Relaxed structures: amorphous SiO2/HfO2 with an oxide layer of 75% C and 25% Cs

Each slab has the added oxide between SiO2 below and HfO2 above. Learned potentials melted, quenched and relaxed it. DFT then relaxed only its middle, for up to 12 steps.

A slab (C6Cs2Hf24O109Si24), relaxed in r2SCAN:
165
Lattice="10.5 0 0 0 10.5 0 0 0 30" pbc="T T F"
O 1.726 0.815 5.107
O 8.563 4.352 5.161
O 8.873 7.211 5.24
O 9.904 9.843 5.229
O 4.494 1.259 5.306
O 7.326 1.817 5.431
O 9.898 2.016 5.465
O 2.766 3.223 5.489
O 5.592 3.574 5.713
Si 0.227 0.651 5.769
Si 2.967 1.622 5.8
Si 8.563 2.838 5.847
Si 8.208 5.837 5.817
O 6.58 5.995 5.77
Si 5.797 2.002 5.974
O 1.761 5.754 5.993
Si 9.53 8.482 6.056
Si 2.728 4.519 6.442
Si 5.654 4.928 6.578
O 0.451 7.987 6.61
O 4.114 5.325 6.704
Si 1.43 6.865 7.144
O 8.553 8.902 7.269
O 0.432 0.506 7.385
O 2.876 1.287 7.394
O 8.64 5.703 7.388
O 5.712 1.647 7.545
O 8.455 3.114 7.46
O 2.737 7.598 7.774
O 2.188 3.916 7.857
O 6.353 4.644 8.024
Si 7.969 4.474 8.234
Si 1.719 0.686 8.369
O 0.811 6.047 8.396
O 6.681 10.021 8.687
Si 8.082 9.222 8.767
Si 5.961 0.939 8.953
O 2.178 9.79 9.02
Si 1.655 4.832 9.06
Si 2.796 8.332 9.216
O 7.885 7.827 9.582
O 9.127 10.124 9.64
O 1.373 1.598 9.665
O 4.339 8.3 9.733
O 4.604 0.682 9.822
O 8.36 4.51 9.779
O 6.887 1.899 9.868
O 2.952 5.326 9.93
O 0.631 4.154 10.07
O 1.946 7.622 10.44
Si 2.623 6.32 11.184
Si 7.745 7.716 11.2
Si 1.357 1.404 11.286
Si 4.714 8.236 11.32
Si 9.263 10.248 11.266
Si 4.341 0.626 11.436
Si 8.24 4.673 11.391
Si 7.026 1.913 11.492
O 0.279 0.222 11.636
O 6.278 8.231 11.611
Si 0.629 4.243 11.685
O 7.75 6.185 11.688
O 2.878 1.189 11.782
O 8.847 8.758 11.839
O 8.227 0.867 11.85
O 7.348 3.434 11.928
O 3.937 6.926 11.926
O 4.218 9.608 12.011
O 5.599 1.406 12.114
O 0.964 2.735 12.133
O 9.656 4.612 12.157
O 1.649 5.446 12.155
O 5.019 4.551 13.318
C 5.107 5.51 13.962
O 5.13 6.515 14.552
C 9.666 0.571 14.85
O 10.203 10.034 14.795
O 9.145 1.608 14.873
O 7.513 5.113 15.037
O 1.849 1.48 15.449
C 2.617 2.358 15.438
O 3.407 3.216 15.372
Cs 4.076 9.122 15.651
O 5.81 0.93 15.819
Cs 9.407 7.091 15.946
C 7.145 4.673 16.132
O 7.402 9.843 16.076
O 5.907 4.176 16.265
C 6.87 0.395 16.387
O 1.428 5.743 16.863
Hf 5.511 2.476 17.241
O 7.891 4.67 17.19
O 7.27 1.192 17.386
O 2.851 7.334 17.583
C 1.875 6.452 17.729
O 3.794 1.951 17.87
O 6.274 3.007 19.012
O 1.426 6.529 19
O 1.234 2.534 19.074
O 9.133 6.421 19.07
O 9.111 9.771 19.143
O 1.359 9.886 19.089
O 3.877 9.867 19.075
O 8.886 2.806 19.201
O 6.588 6.403 19.189
O 6.632 9.743 19.217
Hf 2.567 1.113 19.342
Hf 7.95 4.67 19.321
Hf 2.631 8.318 19.441
Hf 8 0.984 19.495
Hf 7.974 8.07 19.641
O 4.215 4.649 20.456
Hf 0.068 2.886 20.61
O 4.202 7.92 20.615
Hf 5.271 9.884 20.608
O 4.144 1.309 20.657
Hf 0.1 6.224 20.67
Hf 5.347 6.248 20.733
Hf 0.037 9.845 20.694
Hf 5.23 3.001 20.758
O 9.365 4.634 20.791
O 9.443 1.059 20.922
O 9.436 8.055 21.013
O 6.673 1.105 21.066
O 6.736 4.565 21.118
O 1.469 8.113 21.099
O 1.481 1.005 21.158
O 1.305 4.609 21.168
O 6.674 8.106 21.202
O 0.287 2.838 22.791
O 5.536 2.838 22.797
O 0.285 6.34 22.793
O 5.534 6.341 22.798
O 0.284 9.838 22.792
O 5.533 9.839 22.798
O 2.815 2.839 22.991
O 8.064 2.84 22.995
O 2.813 6.339 22.992
O 8.062 6.342 22.995
O 2.812 9.84 22.992
O 8.061 9.84 22.995
Hf 1.701 1.09 23.275
Hf 6.95 1.091 23.283
Hf 1.702 4.588 23.276
Hf 6.952 4.59 23.282
Hf 1.7 8.089 23.276
Hf 6.948 8.091 23.285
Hf 4.287 2.838 24.382
Hf 9.539 2.839 24.379
Hf 4.285 6.338 24.382
Hf 9.538 6.34 24.379
Hf 4.284 9.839 24.382
Hf 9.537 9.839 24.379
O 0.332 1.09 24.747
O 0.333 4.587 24.747
O 0.333 8.09 24.75
O 3.14 1.09 24.805
O 5.581 1.089 24.755
O 8.392 1.09 24.808
O 3.141 4.589 24.806
O 5.582 4.589 24.752
O 8.393 4.592 24.807
O 3.14 8.089 24.804
O 5.58 8.089 24.757
O 8.393 8.091 24.808

A slab (C6Cs2Hf24O109Si24), relaxed in r2SCAN:
165
Lattice="10.5 0 0 0 10.5 0 0 0 30" pbc="T T F"
O 9.453 1.031 5.117
O 2.692 1.472 5.129
O 0.976 9.902 5.109
O 9.105 8.671 5.315
O 3.424 9.337 5.302
O 3.265 4.152 5.351
O 4.354 6.725 5.375
O 8.498 3.562 5.498
Si 9.963 10.041 5.628
O 0.69 3.065 5.747
Si 2.359 10.477 5.724
O 5.934 4.643 5.787
O 8.193 6.123 5.842
Si 9.647 2.476 5.912
Si 2.338 2.895 5.879
Si 4.397 5.188 5.99
Si 4.208 8.184 6.122
Si 7.524 4.675 6.226
Si 8.807 7.499 6.448
O 5.645 8.907 6.4
O 10.143 7.243 7.312
O 9.979 10.101 7.25
O 2.252 0.192 7.356
O 2.799 2.696 7.436
O 9.347 2.107 7.475
O 3.351 7.867 7.475
O 7.481 0.161 7.602
O 3.961 5.355 7.558
O 7.769 8.031 7.555
Si 6.704 9.219 7.585
O 7.533 4.379 7.813
Si 9.003 0.622 8.032
Si 2.952 1.328 8.3
Si 3.072 6.487 8.31
O 1.5 6.109 8.444
O 4.458 0.77 8.564
Si 0.19 7.012 8.795
O 5.928 9.114 8.994
Si 7.613 3.695 9.262
O 9.444 0.525 9.564
O 7.175 2.135 9.569
O 9.159 3.738 9.736
O 9.504 6.373 9.722
O 0.642 8.326 9.655
Si 4.92 10.176 9.668
O 2.349 1.688 9.753
O 3.557 6.748 9.847
O 6.494 4.524 10.099
O 3.66 9.374 10.245
O 3.998 3.638 10.644
O 1.276 3.905 10.584
O 5.652 0.394 10.899
Si 2.548 2.893 10.859
Si 6.809 1.487 11.045
Si 10.213 3.697 10.964
Si 3.573 7.928 10.961
Si 9.618 0.738 11.153
Si 5.458 4.011 11.251
Si 9.129 6.382 11.317
Si 0.65 8.552 11.275
O 10.17 2.199 11.6
O 7.564 6.705 11.626
O 8.088 0.756 11.727
O 0.121 10.052 11.654
O 2.146 8.085 11.787
O 6.182 2.7 11.933
O 9.646 4.931 11.909
O 4.917 7.686 11.857
O 10.081 7.529 11.98
O 2.584 2.07 12.271
O 5.445 5.203 12.329
Si 6.098 6.682 12.379
O 2.423 4.106 13.173
C 2.627 2.889 13.426
O 6.995 9.075 13.788
O 6.391 6.92 13.981
O 2.861 2.32 14.487
C 6.903 8.077 14.487
Cs 0.94 6.008 14.587
O 10.007 9.268 15.034
Cs 5.302 0.933 15.157
C 9.359 10.216 15.191
O 8.734 0.686 15.324
O 8.762 3.999 15.616
O 7.255 7.975 15.722
O 2.135 8.191 16.213
C 9.059 3.339 16.517
C 2.232 9.319 16.479
O 2.33 10.459 16.652
O 9.38 2.666 17.41
O 5.333 9.601 17.48
O 5.177 6.539 17.599
Hf 6.422 7.984 17.624
O 9.339 9.987 18.235
O 7.921 7.43 18.96
O 2.818 8.721 19
O 3.428 1.272 19.24
O 0.716 1.494 19.343
O 3.476 4.496 19.282
O 8.724 4.703 19.338
O 0.718 4.837 19.348
C 9.429 9.427 19.302
Hf 4.383 9.945 19.292
O 5.974 1.202 19.402
O 5.979 4.442 19.426
Hf 4.742 6.107 19.501
O 5.545 8.157 19.613
O 10.295 8.431 19.553
Hf 10.168 3.071 19.678
Hf 4.622 2.83 19.837
Hf 9.754 6.396 19.795
O 8.571 9.716 20.325
O 8.508 2.61 20.718
Hf 2.02 1.153 20.84
Hf 2.135 4.791 20.849
O 3.197 6.574 20.773
Hf 1.984 8.416 20.802
Hf 7.232 1.04 20.887
Hf 7.372 4.547 20.86
Hf 7.154 8.035 20.87
O 3.344 9.957 21.119
O 3.228 2.926 21.236
O 5.999 6.269 21.254
O 8.504 6.396 21.285
O 0.721 6.507 21.28
O 6.041 2.837 21.392
O 0.707 3.088 21.369
O 6.199 9.854 21.388
O 0.819 10.005 21.388
O 1.932 1.173 23.009
O 7.183 1.173 23.01
O 1.932 4.667 23.007
O 7.181 4.669 23.012
O 1.931 8.172 23.004
O 7.18 8.171 23.009
O 4.654 1.168 23.198
O 9.904 1.176 23.205
O 4.654 4.665 23.203
O 9.902 4.671 23.203
O 4.653 8.167 23.201
O 9.903 8.172 23.205
Hf 0.522 2.924 23.493
Hf 5.772 2.917 23.491
Hf 0.517 6.421 23.488
Hf 5.768 6.417 23.492
Hf 0.519 9.923 23.491
Hf 5.769 9.918 23.491
Hf 3.186 1.167 24.592
Hf 8.435 1.172 24.596
Hf 3.183 4.665 24.592
Hf 8.434 4.67 24.596
Hf 3.181 8.166 24.59
Hf 8.431 8.17 24.595
O 1.891 2.921 24.968
O 4.333 2.914 25.017
O 7.14 2.921 24.968
O 9.583 2.923 25.021
O 1.887 6.422 24.96
O 4.328 6.415 25.016
O 7.136 6.424 24.967
O 9.579 6.42 25.017
O 1.888 9.918 24.964
O 4.33 9.917 25.014
O 7.138 9.921 24.967
O 9.58 9.922 25.016

A slab (C6Cs2Hf24O109Si24), relaxed in r2SCAN:
165
Lattice="10.5 0 0 0 10.5 0 0 0 30" pbc="T T F"
O 9.097 1.572 5.055
O 8.231 4.339 5.144
O 7.171 6.848 5.145
O 8.261 9.441 5.201
O 0.413 10.182 5.444
Si 9.341 0.075 5.706
Si 8.939 3.014 5.847
O 5.529 4.785 5.816
Si 7.1 5.345 5.826
Si 7.196 8.347 5.833
O 3.192 10.084 5.796
O 5.653 8.899 5.851
O 5.599 0.946 6.03
O 2.897 3.779 6.268
O 10.487 3.394 6.358
Si 4.717 10.113 6.416
Si 1.708 10.411 6.428
O 1.726 1.472 6.867
O 7.702 2.66 6.871
Si 1.526 3.075 6.932
Si 4.393 4.19 6.874
Si 6.295 1.896 7.168
O 9.164 0.213 7.324
O 7.541 5.536 7.385
O 7.702 8.119 7.363
O 5.116 2.912 7.57
O 1.435 9.415 7.684
O 4.487 10.1 8.025
O 4.138 5.215 8.107
Si 7.386 6.855 8.329
O 6.744 0.899 8.359
O 1.603 3.578 8.465
Si 8.28 0.438 8.645
O 5.848 6.997 8.828
Si 1.49 10.003 9.221
Si 4.67 6.053 9.332
O 1.198 1.082 9.434
O 9.05 1.548 9.441
O 8.517 6.778 9.486
Si 4.421 10.204 9.633
O 7.942 9.669 9.737
Si 1.162 2.661 9.757
O 2.908 9.713 9.941
O 3.4 6.839 9.96
O 0.478 9.133 10.115
O 4.486 1.24 10.247
O 5.437 9.274 10.416
O 5.238 5.041 10.488
O 10.455 3.396 10.579
O 1.054 5.734 10.738
O 2.415 2.86 10.803
Si 6.966 9.365 11.045
Si 8.626 6.998 11.098
Si 2.414 6.476 11.171
Si 3.623 1.98 11.387
Cs 7.612 2.506 11.468
Si 10.484 4.746 11.453
O 7.268 7.757 11.497
O 9.026 5.462 11.598
Si 0.615 8.718 11.656
Si 4.656 4.698 11.938
O 9.792 7.846 11.894
O 1.941 7.791 11.992
O 4.53 3.104 12.18
O 3.259 5.496 12.191
O 6.995 10.32 12.303
O 3.085 0.908 12.482
O 0.803 9.97 12.671
O 0.526 4.371 12.953
O 5.731 5.304 13.014
Si 1.827 0.486 13.4
O 1.012 1.823 13.804
Si 0.317 3.252 14.105
C 5.781 5.069 14.338
O 9.246 3.061 14.378
C 6.232 0.557 14.628
O 7.247 1.131 14.638
O 6.415 3.969 14.625
O 2.448 10.277 14.747
Cs 2.535 6.759 14.77
O 5.179 0.105 14.855
O 5.263 5.817 15.159
O 7.892 8.649 15.35
C 8.841 9.318 15.344
O 1.131 3.818 15.434
O 9.787 9.995 15.373
Hf 7.851 3.257 15.789
O 8.423 5.018 16.421
Hf 3.307 10.227 16.474
O 3.103 1.734 16.729
O 0.305 7.446 16.739
O 4.604 8.666 16.764
O 9.582 2.439 16.92
O 6.435 2.507 17.094
Hf 1.47 3.013 17.17
O 1.781 9.081 17.232
C 1.046 8.078 17.592
C 9.794 1.479 17.749
Hf 9.514 5.917 17.691
C 4.754 8.03 17.889
Hf 4.709 2.412 18.029
O 0.539 1.312 18.057
O 8.853 0.788 18.238
O 3.019 3.763 18.239
O 0.502 4.495 18.24
O 3.736 7.379 18.324
O 4.557 0.361 18.352
O 8.494 7.298 18.548
O 5.845 8.074 18.525
O 1.037 7.667 18.807
O 5.368 4.072 19.156
O 8.742 4.742 19.272
Hf 7.409 7.966 19.988
Hf 7.052 4.206 20.111
Hf 2.678 7.302 20.122
O 4.131 2.131 20.156
Hf 0.008 4.044 20.196
Hf 4.402 0.154 20.338
Hf 8.258 0.814 20.259
Hf 3.362 4.014 20.252
O 8.756 9.417 20.34
O 3.057 9.272 20.358
O 9.437 2.37 20.485
O 1.552 2.892 20.567
O 3.897 5.887 20.575
O 6.218 9.704 20.637
O 6.743 2.238 20.661
O 1.196 5.78 20.683
O 6.762 6.079 20.713
O 2.637 0.681 22.298
O 7.889 0.688 22.305
O 2.639 4.185 22.3
O 7.89 4.179 22.305
O 2.639 7.683 22.303
O 7.888 7.683 22.304
O 0.11 0.682 22.494
O 5.361 0.684 22.494
O 0.112 4.184 22.496
O 5.362 4.182 22.498
O 0.11 7.683 22.497
O 5.362 7.682 22.499
Hf 1.226 2.433 22.78
Hf 6.479 2.433 22.79
Hf 1.227 5.934 22.786
Hf 6.476 5.932 22.788
Hf 1.226 9.433 22.784
Hf 6.476 9.434 22.785
Hf 3.89 0.681 23.884
Hf 9.142 0.682 23.889
Hf 3.889 4.181 23.886
Hf 9.142 4.182 23.889
Hf 3.891 7.681 23.887
Hf 9.141 7.682 23.888
O 2.596 2.434 24.253
O 5.037 2.43 24.312
O 7.847 2.436 24.268
O 10.29 2.432 24.309
O 2.596 5.933 24.261
O 5.037 5.931 24.312
O 7.847 5.934 24.261
O 10.288 5.933 24.312
O 2.596 9.437 24.259
O 5.037 9.432 24.309
O 7.846 9.436 24.259
O 10.288 9.433 24.312

A slab (C6Cs2Hf24O109Si24), relaxed in r2SCAN:
165
Lattice="10.5 0 0 0 10.5 0 0 0 31" pbc="T T F"
O 8.393 4.509 5.425
O 8.244 7.063 5.415
O 7.973 9.884 5.499
O 0.347 5.81 5.636
O 7.394 2.097 5.767
O 5.726 4.216 5.9
O 3.001 4.612 5.929
Si 9.213 5.822 5.951
O 9.852 1.128 6.103
Si 7.237 3.66 6.203
Si 8.248 0.815 6.275
O 0.649 3.451 6.346
Si 8.273 8.459 6.256
Si 1.443 4.853 6.439
O 4.195 2.248 6.536
Si 4.308 3.884 6.623
O 9.821 8.393 6.693
Si 0.405 1.994 6.983
O 1.873 1.411 7.234
O 1.326 9.439 7.503
Si 3.43 1.327 7.623
O 9.158 5.789 7.578
O 7.431 8.527 7.671
O 3.8 10.243 7.728
O 7.784 0.582 7.829
O 7.485 3.846 7.816
O 1.698 5.361 7.97
Si 0.031 8.687 8.095
O 4.382 4.26 8.227
O 3.086 7.684 8.29
O 10.147 2.132 8.379
Si 2.68 9.255 8.351
Si 8.338 4.94 8.674
Si 7.905 9.722 8.71
Si 1.965 6.646 8.909
O 0.535 7.417 8.966
O 9.495 9.501 9.04
O 3.798 1.893 9.095
Si 4.525 3.303 9.52
O 7.335 5.863 9.519
O 9.274 4.124 9.742
O 2.345 9.941 9.775
Si 9.795 2.583 9.888
O 7 9.584 10.045
O 5.875 2.877 10.328
O 2.228 6.213 10.437
O 8.661 1.596 10.537
O 4.018 4.407 10.584
O 5.282 7.086 10.639
Si 6.71 6.298 10.931
O 0.527 2.44 10.968
Si 2.565 10.327 11.318
Si 3.106 5.373 11.501
O 3.3 1.29 11.598
O 7.668 7.487 11.563
Si 7.093 9.033 11.595
O 3.301 8.973 11.83
Si 6.031 3.363 11.896
O 6.491 4.956 11.877
Si 4.479 7.866 11.871
O 1.097 0.023 11.993
Si 8.286 1.305 12.103
O 7.857 10.255 12.341
Si 0.619 1.54 12.363
O 2.421 4.187 12.363
O 5.69 8.82 12.42
O 7.178 2.405 12.538
Si 3.096 2.672 12.54
O 3.781 6.501 12.495
O 4.682 3.039 12.809
O 9.636 1.527 13.001
O 1.774 2.118 13.383
O 5.273 1.295 15.524
O 4.708 4.705 15.461
C 6.166 2.025 15.589
O 7.053 2.773 15.616
C 3.975 5.585 15.665
O 3.148 6.384 15.842
O 1.076 0.352 16.065
C 0.526 1.331 16.34
O 5.835 7.272 16.323
O 10.485 2.33 16.587
Cs 8.878 5.018 17.188
O 7.591 0.445 17.452
C 6.28 7.118 17.469
Cs 2.908 8.932 17.74
O 7.462 7.619 17.829
O 2.428 3.744 18.149
O 1.196 5.718 18.123
C 6.751 0.715 18.323
C 1.831 4.734 18.255
O 5.648 6.391 18.384
O 10.278 9.13 18.431
O 6.123 1.839 18.482
Hf 8.451 9.08 18.941
O 6.497 10.236 19.195
O 9.055 0.279 19.946
O 1.798 0.605 20.102
O 4.566 4.367 20.191
O 9.596 4.832 20.174
Hf 5.406 2.59 20.378
Hf 5.296 6.317 20.431
O 1.474 7.942 20.37
O 4.155 8.105 20.442
Hf 0.478 9.749 20.427
O 4.456 0.82 20.497
O 6.636 7.94 20.466
O 9.28 7.927 20.521
O 1.934 5.144 20.615
Hf 0.349 6.295 20.873
O 7.259 2.628 21.017
Hf 5.493 9.602 20.999
O 6.99 5.56 21.27
Hf 8.435 1.005 21.665
Hf 8.561 4.18 21.721
Hf 2.834 0.939 21.851
Hf 3.095 4.274 21.94
Hf 7.876 7.366 21.955
O 7.173 9.953 22.044
O 1.961 2.663 22.075
Hf 2.808 7.998 22.069
O 4.533 2.705 22.24
O 4.167 6.207 22.229
O 1.811 9.725 22.235
O 9.904 10.198 22.182
O 9.624 2.547 22.27
O 9.365 5.965 22.434
O 4.362 9.633 22.627
O 1.234 6.756 22.715
O 6.522 7.122 23.46
O 8.848 8.069 23.668
O 8.307 3.993 23.857
O 3.19 4.426 23.995
O 5.821 1.044 24.104
O 8.528 1.149 24.132
O 5.719 4.491 24.113
O 3.258 7.896 24.119
Hf 9.616 9.956 24.069
O 3.208 1.046 24.154
O 0.436 4.519 24.337
Hf 10.267 6.515 24.32
Hf 4.698 2.773 24.49
Hf 4.804 6.306 24.52
Hf 9.866 2.717 24.597
O 0.508 0.86 24.662
Hf 4.605 9.985 24.833
O 0.53 8.463 24.867
Hf 7.379 7.727 25.192
O 5.404 8.254 25.322
Hf 7.29 4.419 25.515
O 8.683 6.152 25.528
Hf 1.984 4.522 25.64
O 8.118 9.627 25.631
Hf 7.158 1.106 25.668
Hf 2.083 1.242 25.801
Hf 2.224 7.868 25.777
O 3.331 2.843 26.03
O 6.052 2.858 25.998
O 3.409 6.134 26.039
O 6.253 6.093 26.018
O 8.527 2.776 26.15
O 0.955 6.277 26.081
O 0.853 2.852 26.202
O 2.785 9.823 26.225
O 5.542 0.163 26.408

A slab (C6Cs2Hf24O109Si24), relaxed in r2SCAN:
165
Lattice="10.5 0 0 0 10.5 0 0 0 30" pbc="T T F"
O 4.413 2.258 5.033
O 3.94 5.146 5.083
O 2.058 3.404 5.222
O 4.41 7.723 5.337
O 5.436 10.142 5.424
O 2.868 0.084 5.494
O 1.858 6.798 5.492
O 9.622 7.086 5.541
Si 3.628 3.621 5.567
O 0.536 1.276 5.73
O 7.02 7.79 5.699
Si 4.308 0.776 5.781
Si 3.434 6.524 5.819
O 0.703 9.109 5.911
Si 5.616 8.594 5.988
O 10.113 3.799 6.062
Si 0.883 2.815 6.151
O 7.891 5.193 6.171
Si 0.564 7.515 6.169
Si 1.424 10.497 6.23
Si 8.194 6.815 6.292
Si 8.693 3.921 6.836
O 8.135 2.381 6.883
O 3.928 3.719 7.156
O 4.317 1.161 7.373
O 3.536 6.479 7.429
O 5.439 8.671 7.605
O 1.507 2.741 7.667
O 0.491 7.145 7.765
O 1.609 0.13 7.852
O 6.822 0.281 7.901
O 8.406 7.182 7.873
Si 4.563 2.6 8.11
Si 7.302 1.797 8.167
O 6.127 2.892 8.208
O 8.848 4.271 8.396
Si 1.221 1.483 8.654
Si 9.74 7.282 8.811
Si 6.03 9.64 8.755
O 10.136 1.542 8.863
Si 3.655 6.542 9.012
O 5.237 6.554 9.481
O 9.835 8.735 9.531
O 4.092 2.65 9.627
O 7.817 1.712 9.717
O 3.04 5.21 9.711
O 2.776 7.769 9.661
O 4.827 10.15 9.728
O 7.082 8.932 9.761
Si 8.825 4.689 9.948
O 9.691 6.093 9.952
O 1.87 1.569 10.136
Si 9.341 1.794 10.241
O 7.305 5.003 10.444
O 9.471 3.375 10.749
Si 6.029 5.959 10.792
Si 3.175 2.217 10.867
Si 9.976 9.34 11.037
O 9.809 0.498 11.154
Si 2.377 7.972 11.243
Si 3.272 5.107 11.325
Si 4.574 10.133 11.345
Si 7.104 8.703 11.372
O 0.923 8.715 11.52
O 4.879 5.184 11.646
O 3.968 1.096 11.737
O 2.817 3.578 11.716
O 6.604 7.197 11.669
O 3.521 8.986 11.805
O 2.512 6.457 11.918
O 8.648 8.858 11.883
O 6.039 9.78 12.011
O 10.059 5.229 13.197
C 9.086 4.749 13.598
O 8.091 4.264 13.951
O 0.969 2.342 14.1
C 1.795 2.897 14.69
Cs 8.417 0.758 14.829
O 2.895 10.463 14.895
C 3.139 9.355 15.098
O 2.658 3.425 15.247
O 3.393 8.239 15.259
O 5.874 10.03 16.042
O 10.274 4.294 16.054
O 0.626 9.082 16.677
C 5.89 0.177 17.089
O 6.243 1.475 17.057
O 8.495 3.423 17.057
C 9.589 4.178 17.061
Cs 2.224 6.188 17.498
C 0.644 9.822 17.646
O 1.78 10.387 18.057
Hf 6.877 3.026 18.177
O 9.882 4.76 18.184
O 5.581 10.197 18.245
O 10.055 10.121 18.328
O 5.52 4.384 18.367
O 7.193 1.716 19.712
O 7.686 4.163 19.778
O 0.362 6.712 19.81
O 4.425 6.719 19.771
Hf 2.414 0.389 19.905
O 4.149 1.596 19.869
O 7.631 6.75 19.866
O 0.629 1.582 19.958
Hf 5.949 5.511 20.008
Hf 9.297 5.532 20.044
O 7.717 9.727 20.091
Hf 5.797 0.088 20.253
Hf 9.64 10.496 20.305
O 3.836 9.536 20.372
O 1.043 9.549 20.588
O 2.412 3.846 21.138
O 5.709 3.938 21.337
O 9.618 3.943 21.294
Hf 7.606 2.792 21.39
Hf 0.587 7.779 21.437
Hf 4.226 7.821 21.389
Hf 7.649 8.111 21.447
Hf 0.766 2.812 21.488
Hf 4.051 2.774 21.482
O 5.889 9.107 21.663
O 9.437 9.069 21.727
O 9.225 1.411 21.815
O 2.412 1.345 21.915
O 5.928 1.418 21.91
O 5.936 6.601 21.911
O 9.322 6.577 21.913
O 2.409 7.025 21.93
O 0.63 2.568 23.561
O 4.131 2.566 23.559
O 7.632 2.566 23.559
O 0.63 7.819 23.569
O 4.13 7.817 23.564
O 7.635 7.815 23.567
O 0.633 0.041 23.759
O 4.133 0.04 23.756
O 7.636 0.039 23.759
O 0.632 5.293 23.761
O 4.131 5.292 23.76
O 7.634 5.291 23.759
Hf 2.383 1.155 24.044
Hf 5.885 1.154 24.044
Hf 9.384 1.155 24.046
Hf 2.382 6.407 24.052
Hf 5.883 6.404 24.05
Hf 9.383 6.407 24.053
Hf 0.631 3.819 25.147
Hf 4.132 3.817 25.145
Hf 7.633 3.817 25.145
Hf 4.133 9.07 25.148
Hf 7.635 9.069 25.15
Hf 0.633 9.071 25.151
O 2.385 2.524 25.515
O 5.882 2.525 25.513
O 9.38 2.523 25.518
O 2.388 7.776 25.524
O 5.88 7.776 25.519
O 9.381 7.774 25.527
O 2.381 4.965 25.575
O 5.882 4.965 25.573
O 9.383 4.964 25.575
O 2.382 10.217 25.572
O 5.884 10.217 25.571
O 9.385 10.216 25.575

A slab (C6Cs2Hf24O109Si24), relaxed in r2SCAN:
165
Lattice="10.5 0 0 0 10.5 0 0 0 31" pbc="T T F"
O 3.448 8.718 5.472
O 0.634 7.739 5.626
O 6.03 9.548 5.601
O 8.596 8.468 5.96
O 4.009 0.845 6.068
O 7.993 0.663 6.233
Si 2.166 7.961 6.197
Si 4.506 9.771 6.183
O 9.42 3.087 6.351
O 9.349 5.873 6.443
O 2.666 6.396 6.424
Si 7.485 9.611 6.374
O 3.148 3.468 6.535
Si 9.773 7.464 6.516
O 10.472 0.589 6.617
Si 9.185 1.55 6.911
Si 3.411 1.947 7.13
Si 2.521 4.906 7.132
Si 9.834 4.478 7.157
O 0.948 4.583 7.306
O 1.863 9.152 7.312
Si 1.078 0.036 7.673
O 2.069 1.305 7.789
O 4.611 9.432 7.78
O 7.209 9.273 7.937
O 10.144 7.732 8.093
O 4.399 2.02 8.428
O 8.902 1.745 8.511
O 3.348 5.159 8.489
O 9.188 4.302 8.645
Si 5.838 8.989 8.735
O 0.243 10.16 9.013
O 5.655 7.423 9.123
Si 10.402 8.635 9.41
Si 8.94 2.981 9.53
Si 3.955 2.228 10.025
Si 2.764 5.112 10.021
O 7.457 3.069 10.127
O 9.02 8.533 10.225
O 6.058 9.704 10.174
O 3.158 3.574 10.394
O 1.226 5.385 10.429
O 1.14 8.235 10.386
O 5.878 5.121 10.496
Si 5.191 6.609 10.468
O 3.106 0.998 10.623
O 10.065 2.815 10.644
O 3.632 6.282 10.689
Si 6.452 3.764 11.135
O 5.285 2.381 11.179
O 5.488 7.613 11.692
Si 6.223 9.054 11.677
O 9.536 6.519 11.799
Si 9.079 8.114 11.799
Si 0.529 5.799 11.895
Si 1.26 8.48 12.031
Si 2.454 0.836 12.152
Si 10.419 2.83 12.239
O 7.66 8.67 12.323
O 2.248 9.732 12.346
O 1.135 1.736 12.368
O 1.507 6.947 12.545
O 10.273 8.953 12.492
O 5.512 10.22 12.521
O 7.058 4.055 12.561
O 0.39 4.353 12.625
Si 5.251 1.291 12.718
O 9.069 2.429 13.024
O 3.685 1.409 13.084
O 6.454 1.86 13.553
O 4.264 4.633 13.639
Si 7.678 3.019 13.743
C 5.017 5.423 14.037
O 5.785 6.208 14.391
O 3.412 7.742 14.72
O 9.166 0.214 15.151
C 10.105 0.897 15.212
O 0.525 1.607 15.207
O 7.799 3.546 15.173
O -0.001 7.598 15.205
C 3.944 8.627 15.263
O 4.496 9.537 15.751
O 1.293 9.306 15.96
C 0.437 8.291 16.114
Cs 8.03 6.332 16.548
O 1.589 3.921 16.783
Cs 7.032 1.039 17.291
C 0.547 4.05 17.252
O 0.099 8.15 17.393
O 5.261 6.964 17.517
O 9.967 4.209 17.681
O 10.28 0.757 18.024
Hf 1.163 9.938 17.99
O 4.002 5.208 18.193
C 4.948 6.108 18.322
O 2.785 10.279 19.07
O 5.579 5.9 19.506
O 8.318 6.144 19.626
O 5.685 10.015 19.586
O 5.602 2.542 19.665
O 3.091 2.551 19.697
O 8.358 2.651 19.651
O 8.441 9.583 19.67
O 0.328 2.737 19.826
O 0.348 6.11 19.778
O 0.451 9.346 19.753
Hf 9.537 0.954 19.992
Hf 4.329 4.135 19.975
Hf 4.291 0.85 20.066
Hf 9.515 4.401 20.15
Hf 9.485 7.824 20.099
O 2.754 7.841 21.046
Hf 6.85 9.6 21.147
Hf 1.692 2.609 21.224
Hf 6.963 2.599 21.24
O 2.773 4.556 21.162
Hf 6.841 6.238 21.23
Hf 1.641 6.236 21.298
Hf 1.792 9.543 21.274
O 8.035 0.867 21.421
O 2.861 0.764 21.532
O 8.032 4.403 21.49
O 8.105 7.846 21.508
O 0.316 0.852 21.604
O 5.505 4.365 21.64
O 5.523 0.908 21.74
O 0.279 4.377 21.748
O 0.256 7.874 21.747
O 5.649 7.853 21.691
O 1.44 2.63 23.359
O 6.69 2.619 23.36
O 1.443 6.118 23.354
O 6.692 6.122 23.357
O 1.442 9.621 23.358
O 6.693 9.616 23.36
O 9.416 6.121 23.547
O 4.165 2.619 23.553
O 9.413 2.624 23.551
O 4.167 6.119 23.55
O 4.167 9.618 23.55
O 9.418 9.624 23.553
Hf 0.031 0.875 23.843
Hf 5.281 0.868 23.844
Hf 0.033 4.373 23.841
Hf 5.282 4.37 23.843
Hf 0.034 7.87 23.838
Hf 5.285 7.868 23.843
Hf 2.696 2.62 24.942
Hf 7.947 2.621 24.943
Hf 2.697 6.118 24.939
Hf 7.95 6.119 24.941
Hf 2.698 9.617 24.941
Hf 7.948 9.619 24.942
O 1.404 0.876 25.312
O 6.653 0.87 25.313
O 1.405 4.376 25.316
O 6.656 4.373 25.313
O 1.406 7.87 25.31
O 6.657 7.871 25.317
O 3.844 0.867 25.366
O 9.095 0.872 25.369
O 3.847 4.369 25.367
O 9.097 4.371 25.366
O 3.846 7.868 25.367
O 9.098 7.869 25.363
